Relaxed structures from a DFT study of an adatom of Bi on free-standing monolayer 2H-WS2

They can include metastable forms and reference structures, such as a clean host or a free molecule. Learned potentials proposed many of the starting structures, and made any amorphous part.

A slab (BiS72W36, charge -1), relaxed in rev-vdW-DF2:
109
Lattice="19.0394 0 0 -9.5197 16.4886 0 0 0 19" pbc="T T F"
S 0.002 1.846 6.679
S 3.17 1.83 6.709
S 6.347 1.831 6.713
S 9.519 1.831 6.713
S 12.696 1.83 6.709
S 15.864 1.846 6.68
S -1.587 4.579 6.714
S 1.586 4.584 6.71
S 4.759 4.581 6.713
S 7.933 4.58 6.714
S 11.107 4.581 6.713
S 14.28 4.584 6.711
S -3.172 7.33 6.718
S -0.001 7.33 6.718
S 3.172 7.329 6.717
S 6.346 7.328 6.713
S 9.521 7.328 6.713
S 12.694 7.329 6.717
S -4.758 10.077 6.718
S -1.587 10.076 6.721
S 1.585 10.077 6.718
S 4.756 10.075 6.711
S 7.933 10.08 6.709
S 11.11 10.075 6.71
S -6.348 12.825 6.714
S -3.172 12.823 6.718
S -0.001 12.823 6.718
S 3.175 12.825 6.715
S 6.336 12.816 6.679
S 9.531 12.816 6.679
S -7.92 15.568 6.679
S -4.757 15.57 6.71
S -1.586 15.571 6.717
S 1.584 15.57 6.711
S 4.747 15.568 6.68
S 7.933 15.573 6.699
W 0.027 0.016 8.247
W 15.839 0.016 8.248
W 7.933 13.709 8.248
W 6.344 0 8.289
W 9.522 0 8.289
W 1.575 2.747 8.278
W 4.759 2.748 8.285
W 7.933 2.747 8.288
W 11.107 2.748 8.285
W 14.291 2.747 8.279
W 17.453 2.726 8.274
W 0.002 5.495 8.289
W 3.172 5.494 8.289
W 6.346 5.497 8.288
W 9.52 5.497 8.288
W 12.694 5.494 8.289
W 15.865 5.495 8.289
W -4.758 8.245 8.293
W -1.587 8.243 8.295
W 1.585 8.245 8.293
W 4.761 8.246 8.289
W 7.933 8.245 8.285
W 11.105 8.246 8.289
W -3.174 10.993 8.295
W 0.001 10.993 8.295
W 3.175 10.992 8.289
W 6.342 11.003 8.278
W 9.524 11.003 8.278
W 12.691 10.992 8.289
W -4.76 13.742 8.289
W -1.587 13.739 8.293
W 1.587 13.742 8.289
W 4.779 13.752 8.274
W 11.087 13.752 8.274
W -6.353 16.479 8.278
W 3.18 16.479 8.279
S 7.933 15.572 9.846
S -0.004 1.808 9.859
S 3.165 1.827 9.854
S 6.344 1.832 9.863
S 9.522 1.833 9.863
S 12.702 1.827 9.855
S 15.871 1.808 9.859
S -1.586 4.561 9.856
S 1.584 4.572 9.862
S 4.759 4.578 9.863
S 7.933 4.58 9.863
S 11.107 4.578 9.863
S 14.282 4.573 9.862
S -3.173 7.324 9.869
S 0 7.324 9.869
S 3.175 7.327 9.864
S 6.348 7.33 9.863
S 9.518 7.33 9.863
S 12.691 7.327 9.864
S -4.763 10.078 9.869
S -1.587 10.076 9.87
S 1.59 10.078 9.869
S 4.765 10.082 9.862
S 7.933 10.087 9.855
S 11.101 10.083 9.862
S -6.363 12.834 9.856
S -3.177 12.826 9.869
S 0.003 12.826 9.869
S 3.19 12.834 9.856
S 6.365 12.84 9.859
S 9.501 12.841 9.859
S -7.956 15.581 9.859
S -4.768 15.574 9.862
S -1.587 15.575 9.864
S 1.595 15.574 9.862
S 4.783 15.581 9.859
Bi 7.936 15.571 12.321
